Relaxed crystal structures

PdSi6 (R-3m), relaxed in r2SCAN:
{"group": "R-3m", "cell": {"a": 3.77, "c": 31.423}, "sites": [["Pd", "3a", 0, 0, 0], ["Si", "6c", 0, 0, 0.0786], ["Si", "6c", 0, 0, 0.1539], ["Si", "6c", 0, 0, 0.2838]]}

PdSi6 (Cmcm), relaxed in r2SCAN:
{"group": "Cmcm", "cell": {"a": 3.88, "b": 179.011, "c": 3.871}, "sites": [["Pd", "4c", 0, 0.2165, 0.25], ["Pd", "4c", 0, 0.2834, 0.25], ["Pd", "4c", 0, 0.2333, 0.25], ["Pd", "4c", 0, 0.2667, 0.25], ["Pd", "4c", 0, 0.2501, 0.25], ["Si", "4c", 0, 0.7248, 0.25], ["Si", "4c", 0, 0.7584, 0.25], ["Si", "4c", 0, 0.0038, 0.25], ["Si", "4c", 0, 0.5113, 0.25], ["Si", "4c", 0, 0.4811, 0.25], ["Si", "4c", 0, 0.9735, 0.25], ["Si", "4c", 0, 0.034, 0.25], ["Si", "4c", 0, 0.5416, 0.25], ["Si", "4c", 0, 0.4508, 0.25], ["Si", "4c", 0, 0.9433, 0.25], ["Si", "4c", 0, 0.0643, 0.25], ["Si", "4c", 0, 0.5719, 0.25], ["Si", "4c", 0, 0.4206, 0.25], ["Si", "4c", 0, 0.913, 0.25], ["Si", "4c", 0, 0.0946, 0.25], ["Si", "4c", 0, 0.6021, 0.25], ["Si", "4c", 0, 0.3903, 0.25], ["Si", "4c", 0, 0.8827, 0.25], ["Si", "4c", 0, 0.1248, 0.25], ["Si", "4c", 0, 0.6324, 0.25], ["Si", "4c", 0, 0.36, 0.25], ["Si", "4c", 0, 0.8525, 0.25], ["Si", "4c", 0, 0.1551, 0.25], ["Si", "4c", 0, 0.6627, 0.25], ["Si", "4c", 0, 0.3298, 0.25], ["Si", "4c", 0, 0.8222, 0.25], ["Si", "4c", 0, 0.1854, 0.25], ["Si", "4c", 0, 0.6929, 0.25], ["Si", "4c", 0, 0.2996, 0.25], ["Si", "4c", 0, 0.7919, 0.25]]}

PdSi6 (P-3m1), relaxed in r2SCAN:
{"group": "P-3m1", "cell": {"a": 3.881, "c": 102.767}, "sites": [["Pd", "2c", 0, 0, 0.4251], ["Pd", "2d", "2/3", "1/3", 0.4414], ["Pd", "2d", "1/3", "2/3", 0.4587], ["Pd", "2c", 0, 0, 0.4748], ["Pd", "2d", "2/3", "1/3", 0.4919], ["Si", "2c", 0, 0, 0.4492], ["Si", "2d", "1/3", "2/3", 0.4833], ["Si", "2c", 0, 0, 0.0115], ["Si", "2d", "1/3", "2/3", 0.019], ["Si", "2d", "1/3", "2/3", 0.042], ["Si", "2d", "2/3", "1/3", 0.0495], ["Si", "2d", "2/3", "1/3", 0.0724], ["Si", "2c", 0, 0, 0.08], ["Si", "2c", 0, 0, 0.1029], ["Si", "2d", "1/3", "2/3", 0.1105], ["Si", "2d", "1/3", "2/3", 0.1334], ["Si", "2d", "2/3", "1/3", 0.1409], ["Si", "2d", "2/3", "1/3", 0.1639], ["Si", "2c", 0, 0, 0.1714], ["Si", "2c", 0, 0, 0.1944], ["Si", "2d", "1/3", "2/3", 0.2019], ["Si", "2d", "1/3", "2/3", 0.2249], ["Si", "2d", "2/3", "1/3", 0.2324], ["Si", "2d", "2/3", "1/3", 0.2553], ["Si", "2c", 0, 0, 0.2629], ["Si", "2c", 0, 0, 0.2858], ["Si", "2d", "1/3", "2/3", 0.2934], ["Si", "2d", "1/3", "2/3", 0.3163], ["Si", "2d", "2/3", "1/3", 0.3239], ["Si", "2d", "2/3", "1/3", 0.3468], ["Si", "2c", 0, 0, 0.3544], ["Si", "2c", 0, 0, 0.3773], ["Si", "2d", "1/3", "2/3", 0.3848], ["Si", "2d", "1/3", "2/3", 0.4077], ["Si", "2d", "2/3", "1/3", 0.4159]]}

PdSi6 (Cm), relaxed in r2SCAN:
{"group": "Cm", "cell": {"a": 6.664, "b": 11.493, "c": 38.242, "beta": 95.52}, "sites": [["Pd", "2a", 0.5355, 0, 0.8065], ["Pd", "4b", 0.5865, 0.2913, 0.8127], ["Pd", "2a", 0.1986, 0, 0.8499], ["Pd", "4b", 0.7953, 0.1262, 0.8562], ["Pd", "2a", 0.5339, 0, 0.8985], ["Pd", "4b", 0.6656, 0.3127, 0.897], ["Pd", "4b", 0.8441, 0.1276, 0.9378], ["Si", "2a", 0.9031, 0, 0.8103], ["Si", "4b", 0.9239, 0.3349, 0.8508], ["Si", "2a", 0.996, 0, 0.9], ["Si", "4b", 0.979, 0.3278, 0.9333], ["Si", "2a", -0.0778, 0, -0.0097], ["Si", "4b", -0.0593, 0.3346, -0.0056], ["Si", "2a", 0.6175, 0, 0.0161], ["Si", "4b", 0.6129, 0.3366, 0.0127], ["Si", "2a", 0.6502, 0, 0.0774], ["Si", "4b", 0.6493, 0.3351, 0.0753], ["Si", "2a", 0.3274, 0, 0.0971], ["Si", "4b", 0.3286, 0.3319, 0.0963], ["Si", "2a", 0.3615, 0, 0.1589], ["Si", "4b", 0.3622, 0.3325, 0.1584], ["Si", "2a", 0.0393, 0, 0.1791], ["Si", "4b", 0.0411, 0.3334, 0.1794], ["Si", "2a", 0.0742, 0, 0.2411], ["Si", "4b", 0.0752, 0.3334, 0.2413], ["Si", "2a", 0.7534, 0, 0.262], ["Si", "4b", 0.7534, 0.3335, 0.2619], ["Si", "2a", 0.7876, 0, 0.3239], ["Si", "4b", 0.7877, 0.3334, 0.3238], ["Si", "2a", 0.4662, 0, 0.3447], ["Si", "4b", 0.4662, 0.3333, 0.3446], ["Si", "2a", 0.5004, 0, 0.4066], ["Si", "4b", 0.5005, 0.3334, 0.4065], ["Si", "2a", 0.179, 0, 0.4274], ["Si", "4b", 0.179, 0.3332, 0.4272], ["Si", "2a", 0.2134, 0, 0.4894], ["Si", "4b", 0.2132, 0.3331, 0.4891], ["Si", "2a", 0.8908, 0, 0.5098], ["Si", "4b", 0.8923, 0.3332, 0.51], ["Si", "2a", 0.9244, 0, 0.5716], ["Si", "4b", 0.9269, 0.3331, 0.572], ["Si", "2a", 0.604, 0, 0.593], ["Si", "4b", 0.6049, 0.3347, 0.5924], ["Si", "2a", 0.6386, 0, 0.6551], ["Si", "4b", 0.64, 0.3357, 0.6543], ["Si", "2a", 0.3205, 0, 0.6774], ["Si", "4b", 0.317, 0.3309, 0.674], ["Si", "2a", 0.3498, 0, 0.7411], ["Si", "4b", 0.3434, 0.3277, 0.7357], ["Si", "2a", 1.0099, 0, 0.7534], ["Si", "4b", 1.0353, 0.3313, 0.7605]]}

PdSi6 (Cmcm), relaxed in r2SCAN:
{"group": "Cmcm", "cell": {"a": 3.977, "b": 10.825, "c": 13.362}, "sites": [["Pd", "4c", 0, 0.0563, 0.25], ["Si", "8f", 0, 0.2464, 0.5493], ["Si", "8f", 0, 0.5714, 0.3544], ["Si", "8f", 0, 0.0357, 0.584]]}

PdSi6 (P21/m), relaxed in r2SCAN:
{"group": "P2_1/m", "cell": {"a": 5.509, "b": 3.841, "c": 62.732, "beta": 91.52}, "sites": [["Pd", "2e", 0.1664, 0.25, 0.0082], ["Pd", "2e", 0.4803, 0.75, 0.0233], ["Pd", "2e", 0.9758, 0.75, 0.0368], ["Pd", "2e", 0.6876, 0.25, 0.056], ["Pd", "2e", 0.3389, 0.75, 0.069], ["Si", "2e", 0.7369, 0.25, 0.0156], ["Si", "2e", 0.2445, 0.25, 0.0473], ["Si", "2e", 0.7561, 0.75, 0.0836], ["Si", "2e", 0.0294, 0.25, 0.0834], ["Si", "2e", 0.5134, 0.75, 0.1147], ["Si", "2e", 0.2637, 0.25, 0.1157], ["Si", "2e", 0.7684, 0.75, 0.1458], ["Si", "2e", 0.0172, 0.25, 0.1459], ["Si", "2e", 0.5273, 0.75, 0.1763], ["Si", "2e", 0.2779, 0.25, 0.1764], ["Si", "2e", 0.7867, 0.75, 0.207], ["Si", "2e", 0.0365, 0.25, 0.207], ["Si", "2e", 0.5458, 0.75, 0.2376], ["Si", "2e", 0.2959, 0.25, 0.2376], ["Si", "2e", 0.8051, 0.75, 0.2682], ["Si", "2e", 0.055, 0.25, 0.2682], ["Si", "2e", 0.5642, 0.75, 0.2988], ["Si", "2e", 0.3143, 0.25, 0.2988], ["Si", "2e", 0.8236, 0.75, 0.3293], ["Si", "2e", 0.0734, 0.25, 0.3294], ["Si", "2e", 0.5826, 0.75, 0.3599], ["Si", "2e", 0.3328, 0.25, 0.3599], ["Si", "2e", 0.8421, 0.75, 0.3905], ["Si", "2e", 0.0918, 0.25, 0.3905], ["Si", "2e", 0.6002, 0.75, 0.4211], ["Si", "2e", 0.3521, 0.25, 0.4211], ["Si", "2e", 0.8643, 0.75, 0.4513], ["Si", "2e", 0.1062, 0.25, 0.4513], ["Si", "2e", 0.618, 0.75, 0.4809], ["Si", "2e", 0.3703, 0.25, 0.4809]]}

PdSi6 (C2/m), relaxed in r2SCAN:
{"group": "I2/m", "cell": {"a": 5.48, "b": 3.843, "c": 125.147, "beta": 91.45}, "sites": [["Pd", "4i", 0.9175, 0, 0.7541], ["Pd", "4i", 0.7304, 0, 0.2618], ["Pd", "4i", 0.226, 0, 0.2685], ["Pd", "4i", 0.441, 0, 0.7783], ["Pd", "4i", 0.5898, 0, 0.2846], ["Si", "4i", 0.4866, 0, 0.7579], ["Si", "4i", 0.9954, 0, 0.7737], ["Si", "4i", 0.0089, 0, 0.2921], ["Si", "4i", 0.7841, 0, 0.792], ["Si", "4i", 0.7684, 0, 0.3078], ["Si", "4i", 0.0182, 0, 0.8083], ["Si", "4i", 0.023, 0, 0.3234], ["Si", "4i", 0.7721, 0, 0.8234], ["Si", "4i", 0.7818, 0, 0.3387], ["Si", "4i", 0.0322, 0, 0.8388], ["Si", "4i", 0.0406, 0, 0.3541], ["Si", "4i", 0.7905, 0, 0.8541], ["Si", "4i", 0.7995, 0, 0.3694], ["Si", "4i", 0.0495, 0, 0.8695], ["Si", "4i", 0.0583, 0, 0.3848], ["Si", "4i", 0.8083, 0, 0.8848], ["Si", "4i", 0.8172, 0, 0.4002], ["Si", "4i", 0.0672, 0, 0.9002], ["Si", "4i", 0.0761, 0, 0.4155], ["Si", "4i", 0.8261, 0, 0.9155], ["Si", "4i", 0.835, 0, 0.4309], ["Si", "4i", 0.085, 0, 0.9309], ["Si", "4i", 0.0939, 0, 0.4462], ["Si", "4i", 0.8439, 0, 0.9462], ["Si", "4i", 0.8528, 0, 0.4616], ["Si", "4i", 0.1028, 0, 0.9616], ["Si", "4i", 0.1117, 0, 0.477], ["Si", "4i", 0.8617, 0, 0.977], ["Si", "4i", 0.8706, 0, 0.4923], ["Si", "4i", 0.1206, 0, 0.9923]]}

PdSi6 (P21/m), relaxed in r2SCAN:
{"group": "P2_1/m", "cell": {"a": 5.446, "b": 3.836, "c": 49.91, "beta": 87.55}, "sites": [["Pd", "2e", 0.5423, 0.25, 0.0199], ["Pd", "2e", 0.919, 0.75, 0.0358], ["Pd", "2e", -0.0103, 0.25, 0.0765], ["Pd", "2e", 0.6402, 0.75, 0.0942], ["Si", "2e", 0.889, 0.75, 0.9871], ["Si", "2e", 0.3427, 0.75, 0.0472], ["Si", "2e", 0.547, 0.25, 0.0685], ["Si", "2e", 0.3015, 0.25, 0.1125], ["Si", "2e", 1.0375, 0.75, 0.113], ["Si", "2e", 0.5161, 0.25, 0.1529], ["Si", "2e", 0.7679, 0.75, 0.1518], ["Si", "2e", 0.246, 0.25, 0.1911], ["Si", "2e", 0.9964, 0.75, 0.1911], ["Si", "2e", 0.481, 0.25, 0.2297], ["Si", "2e", 0.7312, 0.75, 0.2296], ["Si", "2e", 0.2159, 0.25, 0.2683], ["Si", "2e", 0.9655, 0.75, 0.2683], ["Si", "2e", 0.4503, 0.25, 0.3069], ["Si", "2e", 0.7008, 0.75, 0.3069], ["Si", "2e", 0.1857, 0.25, 0.3455], ["Si", "2e", 0.9352, 0.75, 0.3455], ["Si", "2e", 0.4201, 0.25, 0.3841], ["Si", "2e", 0.6706, 0.75, 0.3841], ["Si", "2e", 0.1555, 0.25, 0.4228], ["Si", "2e", 0.905, 0.75, 0.4228], ["Si", "2e", 0.3898, 0.25, 0.4614], ["Si", "2e", 0.6404, 0.75, 0.4614], ["Si", "2e", 0.1253, 0.25, 0.5]]}

PdSi6 (P21/m), relaxed in r2SCAN:
{"group": "P2_1/m", "cell": {"a": 5.448, "b": 3.819, "c": 50.953, "beta": 86.4}, "sites": [["Pd", "2e", 0.488, 0.25, 0.0224], ["Pd", "2e", -0.0205, 0.25, 0.0346], ["Pd", "2e", 0.9362, 0.75, 0.077], ["Pd", "2e", 0.439, 0.75, 0.0906], ["Si", "2e", 0.8145, 0.75, 0.0104], ["Si", "2e", 0.2895, 0.75, 0.0465], ["Si", "2e", 0.6604, 0.25, 0.0716], ["Si", "2e", 0.3341, 0.25, 0.1219], ["Si", "2e", 1.0679, 0.75, 0.1199], ["Si", "2e", 0.5719, 0.25, 0.1587], ["Si", "2e", 0.8214, 0.75, 0.1593], ["Si", "2e", 0.3041, 0.25, 0.1969], ["Si", "2e", 1.0537, 0.75, 0.1968], ["Si", "2e", 0.5305, 0.25, 0.2348], ["Si", "2e", 0.7817, 0.75, 0.2347], ["Si", "2e", 0.2594, 0.25, 0.2727], ["Si", "2e", 1.0084, 0.75, 0.2726], ["Si", "2e", 0.486, 0.25, 0.3106], ["Si", "2e", 0.7371, 0.75, 0.3105], ["Si", "2e", 0.2148, 0.25, 0.3484], ["Si", "2e", 0.9637, 0.75, 0.3484], ["Si", "2e", 0.4413, 0.25, 0.3863], ["Si", "2e", 0.6925, 0.75, 0.3863], ["Si", "2e", 0.1702, 0.25, 0.4242], ["Si", "2e", 0.919, 0.75, 0.4242], ["Si", "2e", 0.3967, 0.25, 0.4621], ["Si", "2e", 0.6479, 0.75, 0.4621], ["Si", "2e", 0.1256, 0.25, 0.5]]}

PdSi6 (Pmm2), relaxed in r2SCAN:
{"group": "Pmm2", "cell": {"a": 3.871, "b": 3.87, "c": 99.104}, "sites": [["Pd", "1c", 0.5, 0, 0.8345], ["Pd", "1c", 0.5, 0, 0.8635], ["Pd", "1b", 0, 0.5, 0.863], ["Pd", "1c", 0.5, 0, 0.8934], ["Pd", "1b", 0, 0.5, 0.8934], ["Pd", "1c", 0.5, 0, 0.9238], ["Pd", "1b", 0, 0.5, 0.9238], ["Pd", "1c", 0.5, 0, 0.9541], ["Pd", "1b", 0, 0.5, 0.954], ["Pd", "1c", 0.5, 0, 0.9842], ["Pd", "1b", 0, 0.5, 0.9844], ["Si", "1d", 0.5, 0.5, 0.8479], ["Si", "1a", 0, 0, 0.8783], ["Si", "1d", 0.5, 0.5, 0.9086], ["Si", "1a", 0, 0, 0.9389], ["Si", "1d", 0.5, 0.5, 0.9694], ["Si", "1a", 0, 0, -0.0003], ["Si", "1c", 0.5, 0, 0.0135], ["Si", "1d", 0.5, 0.5, 0.0271], ["Si", "1b", 0, 0.5, 0.0407], ["Si", "1a", 0, 0, 0.0544], ["Si", "1c", 0.5, 0, 0.0681], ["Si", "1d", 0.5, 0.5, 0.0817], ["Si", "1b", 0, 0.5, 0.0954], ["Si", "1a", 0, 0, 0.1091], ["Si", "1c", 0.5, 0, 0.1228], ["Si", "1d", 0.5, 0.5, 0.1365], ["Si", "1b", 0, 0.5, 0.1501], ["Si", "1a", 0, 0, 0.1638], ["Si", "1c", 0.5, 0, 0.1775], ["Si", "1d", 0.5, 0.5, 0.1912], ["Si", "1b", 0, 0.5, 0.2049], ["Si", "1a", 0, 0, 0.2185], ["Si", "1c", 0.5, 0, 0.2322], ["Si", "1d", 0.5, 0.5, 0.2459], ["Si", "1b", 0, 0.5, 0.2596], ["Si", "1a", 0, 0, 0.2732], ["Si", "1c", 0.5, 0, 0.2869], ["Si", "1d", 0.5, 0.5, 0.3006], ["Si", "1b", 0, 0.5, 0.3143], ["Si", "1a", 0, 0, 0.328], ["Si", "1c", 0.5, 0, 0.3416], ["Si", "1d", 0.5, 0.5, 0.3553], ["Si", "1b", 0, 0.5, 0.369], ["Si", "1a", 0, 0, 0.3827], ["Si", "1c", 0.5, 0, 0.3964], ["Si", "1d", 0.5, 0.5, 0.41], ["Si", "1b", 0, 0.5, 0.4237], ["Si", "1a", 0, 0, 0.4374], ["Si", "1c", 0.5, 0, 0.4511], ["Si", "1d", 0.5, 0.5, 0.4648], ["Si", "1b", 0, 0.5, 0.4784], ["Si", "1a", 0, 0, 0.4921], ["Si", "1c", 0.5, 0, 0.5058], ["Si", "1d", 0.5, 0.5, 0.5195], ["Si", "1b", 0, 0.5, 0.5331], ["Si", "1a", 0, 0, 0.5468], ["Si", "1c", 0.5, 0, 0.5605], ["Si", "1d", 0.5, 0.5, 0.5742], ["Si", "1b", 0, 0.5, 0.5879], ["Si", "1a", 0, 0, 0.6015], ["Si", "1c", 0.5, 0, 0.6152], ["Si", "1d", 0.5, 0.5, 0.6289], ["Si", "1b", 0, 0.5, 0.6426], ["Si", "1a", 0, 0, 0.6563], ["Si", "1c", 0.5, 0, 0.6699], ["Si", "1d", 0.5, 0.5, 0.6836], ["Si", "1b", 0, 0.5, 0.6973], ["Si", "1a", 0, 0, 0.711], ["Si", "1c", 0.5, 0, 0.7247], ["Si", "1d", 0.5, 0.5, 0.7383], ["Si", "1b", 0, 0.5, 0.752], ["Si", "1a", 0, 0, 0.7657], ["Si", "1c", 0.5, 0, 0.7794], ["Si", "1d", 0.5, 0.5, 0.793], ["Si", "1b", 0, 0.5, 0.8067], ["Si", "1a", 0, 0, 0.8202]]}

PdSi6 (P-3m1), relaxed in r2SCAN:
{"group": "P-3m1", "cell": {"a": 3.863, "c": 104.461}, "sites": [["Pd", "2c", 0, 0, 0.4255], ["Pd", "2d", "2/3", "1/3", 0.442], ["Pd", "2d", "1/3", "2/3", 0.4589], ["Pd", "2c", 0, 0, 0.4749], ["Pd", "2d", "2/3", "1/3", 0.492], ["Si", "2c", 0, 0, 0.45], ["Si", "2d", "1/3", "2/3", 0.4834], ["Si", "2d", "1/3", "2/3", 0.0038], ["Si", "2d", "1/3", "2/3", 0.0265], ["Si", "2d", "2/3", "1/3", 0.034], ["Si", "2d", "2/3", "1/3", 0.0566], ["Si", "2c", 0, 0, 0.0641], ["Si", "2c", 0, 0, 0.0866], ["Si", "2d", "1/3", "2/3", 0.0941], ["Si", "2d", "1/3", "2/3", 0.1167], ["Si", "2d", "2/3", "1/3", 0.1241], ["Si", "2d", "2/3", "1/3", 0.1467], ["Si", "2c", 0, 0, 0.1542], ["Si", "2c", 0, 0, 0.1768], ["Si", "2d", "1/3", "2/3", 0.1842], ["Si", "2d", "1/3", "2/3", 0.2068], ["Si", "2d", "2/3", "1/3", 0.2143], ["Si", "2d", "2/3", "1/3", 0.2369], ["Si", "2c", 0, 0, 0.2443], ["Si", "2c", 0, 0, 0.2669], ["Si", "2d", "1/3", "2/3", 0.2744], ["Si", "2d", "1/3", "2/3", 0.2969], ["Si", "2d", "2/3", "1/3", 0.3044], ["Si", "2d", "2/3", "1/3", 0.327], ["Si", "2c", 0, 0, 0.3345], ["Si", "2c", 0, 0, 0.357], ["Si", "2d", "1/3", "2/3", 0.3645], ["Si", "2d", "1/3", "2/3", 0.3871], ["Si", "2d", "2/3", "1/3", 0.3945], ["Si", "2d", "2/3", "1/3", 0.417]]}

PdSi6 (P3m1), relaxed in r2SCAN:
{"group": "P3m1", "cell": {"a": 3.868, "c": 114.148}, "sites": [["Pd", "1b", "1/3", "2/3", 0.4583], ["Pd", "1a", 0, 0, 0.4748], ["Pd", "1c", "2/3", "1/3", 0.4897], ["Pd", "1b", "1/3", "2/3", 0.5053], ["Pd", "1a", 0, 0, 0.52], ["Pd", "1c", "2/3", "1/3", 0.5357], ["Pd", "1b", "1/3", "2/3", 0.5503], ["Pd", "1a", 0, 0, 0.5659], ["Pd", "1c", "2/3", "1/3", 0.5804], ["Pd", "1b", "1/3", "2/3", 0.5958], ["Pd", "1a", 0, 0, 0.6109], ["Si", "1c", "2/3", "1/3", 0.467], ["Si", "1a", 0, 0, 0.4973], ["Si", "1b", "1/3", "2/3", 0.5277], ["Si", "1c", "2/3", "1/3", 0.5581], ["Si", "1a", 0, 0, 0.5886], ["Si", "1b", "1/3", "2/3", 0.6187], ["Si", "1b", "1/3", "2/3", 0.0035], ["Si", "1b", "1/3", "2/3", 0.0243], ["Si", "1c", "2/3", "1/3", 0.0312], ["Si", "1c", "2/3", "1/3", 0.0518], ["Si", "1a", 0, 0, 0.0587], ["Si", "1a", 0, 0, 0.0793], ["Si", "1b", "1/3", "2/3", 0.0861], ["Si", "1b", "1/3", "2/3", 0.1068], ["Si", "1c", "2/3", "1/3", 0.1136], ["Si", "1c", "2/3", "1/3", 0.1343], ["Si", "1a", 0, 0, 0.1411], ["Si", "1a", 0, 0, 0.1618], ["Si", "1b", "1/3", "2/3", 0.1686], ["Si", "1b", "1/3", "2/3", 0.1892], ["Si", "1c", "2/3", "1/3", 0.1961], ["Si", "1c", "2/3", "1/3", 0.2167], ["Si", "1a", 0, 0, 0.2235], ["Si", "1a", 0, 0, 0.2442], ["Si", "1b", "1/3", "2/3", 0.251], ["Si", "1b", "1/3", "2/3", 0.2717], ["Si", "1c", "2/3", "1/3", 0.2785], ["Si", "1c", "2/3", "1/3", 0.2992], ["Si", "1a", 0, 0, 0.306], ["Si", "1a", 0, 0, 0.3267], ["Si", "1b", "1/3", "2/3", 0.3335], ["Si", "1b", "1/3", "2/3", 0.3541], ["Si", "1c", "2/3", "1/3", 0.361], ["Si", "1c", "2/3", "1/3", 0.3816], ["Si", "1a", 0, 0, 0.3884], ["Si", "1a", 0, 0, 0.4091], ["Si", "1b", "1/3", "2/3", 0.4158], ["Si", "1b", "1/3", "2/3", 0.4365], ["Si", "1c", "2/3", "1/3", 0.444], ["Si", "1c", "2/3", "1/3", 0.9966], ["Si", "1c", "2/3", "1/3", 0.9758], ["Si", "1b", "1/3", "2/3", 0.9689], ["Si", "1b", "1/3", "2/3", 0.9483], ["Si", "1a", 0, 0, 0.9415], ["Si", "1a", 0, 0, 0.9208], ["Si", "1c", "2/3", "1/3", 0.914], ["Si", "1c", "2/3", "1/3", 0.8933], ["Si", "1b", "1/3", "2/3", 0.8865], ["Si", "1b", "1/3", "2/3", 0.8659], ["Si", "1a", 0, 0, 0.859], ["Si", "1a", 0, 0, 0.8384], ["Si", "1c", "2/3", "1/3", 0.8316], ["Si", "1c", "2/3", "1/3", 0.8109], ["Si", "1b", "1/3", "2/3", 0.8041], ["Si", "1b", "1/3", "2/3", 0.7834], ["Si", "1a", 0, 0, 0.7766], ["Si", "1a", 0, 0, 0.7559], ["Si", "1c", "2/3", "1/3", 0.7491], ["Si", "1c", "2/3", "1/3", 0.7284], ["Si", "1b", "1/3", "2/3", 0.7216], ["Si", "1b", "1/3", "2/3", 0.701], ["Si", "1a", 0, 0, 0.6941], ["Si", "1a", 0, 0, 0.6735], ["Si", "1c", "2/3", "1/3", 0.6667], ["Si", "1c", "2/3", "1/3", 0.646], ["Si", "1b", "1/3", "2/3", 0.6393]]}

PdSi6 (C2/m), relaxed in r2SCAN:
{"group": "C2/m", "cell": {"a": 6.699, "b": 3.859, "c": 104.45, "beta": 90.19}, "sites": [["Pd", "4i", 0.0182, 0, 0.4255], ["Pd", "4i", 0.6858, 0, 0.442], ["Pd", "4i", 0.3517, 0, 0.4589], ["Pd", "4i", 0.0132, 0, 0.4749], ["Pd", "4i", 0.6729, 0, 0.492], ["Si", "4i", 0.0187, 0, 0.45], ["Si", "4i", 0.3429, 0, 0.4834], ["Si", "4i", 0.3336, 0, 0.0038], ["Si", "4i", 0.3348, 0, 0.0265], ["Si", "4i", 0.6683, 0, 0.034], ["Si", "4i", 0.6695, 0, 0.0566], ["Si", "4i", 0.003, 0, 0.0641], ["Si", "4i", 0.0041, 0, 0.0866], ["Si", "4i", 0.3376, 0, 0.0941], ["Si", "4i", 0.3388, 0, 0.1167], ["Si", "4i", 0.6723, 0, 0.1241], ["Si", "4i", 0.6734, 0, 0.1467], ["Si", "4i", 0.0069, 0, 0.1542], ["Si", "4i", 0.008, 0, 0.1768], ["Si", "4i", 0.3415, 0, 0.1842], ["Si", "4i", 0.3427, 0, 0.2068], ["Si", "4i", 0.6762, 0, 0.2143], ["Si", "4i", 0.6773, 0, 0.2369], ["Si", "4i", 0.0108, 0, 0.2443], ["Si", "4i", 0.012, 0, 0.2669], ["Si", "4i", 0.3454, 0, 0.2744], ["Si", "4i", 0.3466, 0, 0.297], ["Si", "4i", 0.6801, 0, 0.3044], ["Si", "4i", 0.6812, 0, 0.327], ["Si", "4i", 0.0147, 0, 0.3345], ["Si", "4i", 0.016, 0, 0.3571], ["Si", "4i", 0.3495, 0, 0.3645], ["Si", "4i", 0.3503, 0, 0.3871], ["Si", "4i", 0.6838, 0, 0.3945], ["Si", "4i", 0.6849, 0, 0.417]]}

PdSi6 (R-3m), relaxed in r2SCAN:
{"group": "R-3m", "cell": {"a": 3.86, "c": 188.812}, "sites": [["Pd", "6c", 0, 0, 0.0136], ["Pd", "6c", 0, 0, 0.329], ["Pd", "6c", 0, 0, 0.3561], ["Si", "6c", 0, 0, 0.0275], ["Si", "6c", 0, 0, 0.04], ["Si", "6c", 0, 0, 0.0773], ["Si", "6c", 0, 0, 0.0898], ["Si", "6c", 0, 0, 0.1272], ["Si", "6c", 0, 0, 0.1397], ["Si", "6c", 0, 0, 0.1771], ["Si", "6c", 0, 0, 0.1895], ["Si", "6c", 0, 0, 0.2269], ["Si", "6c", 0, 0, 0.2394], ["Si", "6c", 0, 0, 0.2768], ["Si", "6c", 0, 0, 0.2893], ["Si", "6c", 0, 0, 0.3426], ["Si", "6c", 0, 0, 0.394], ["Si", "6c", 0, 0, 0.4065], ["Si", "6c", 0, 0, 0.4439], ["Si", "6c", 0, 0, 0.4564], ["Si", "6c", 0, 0, 0.4938]]}
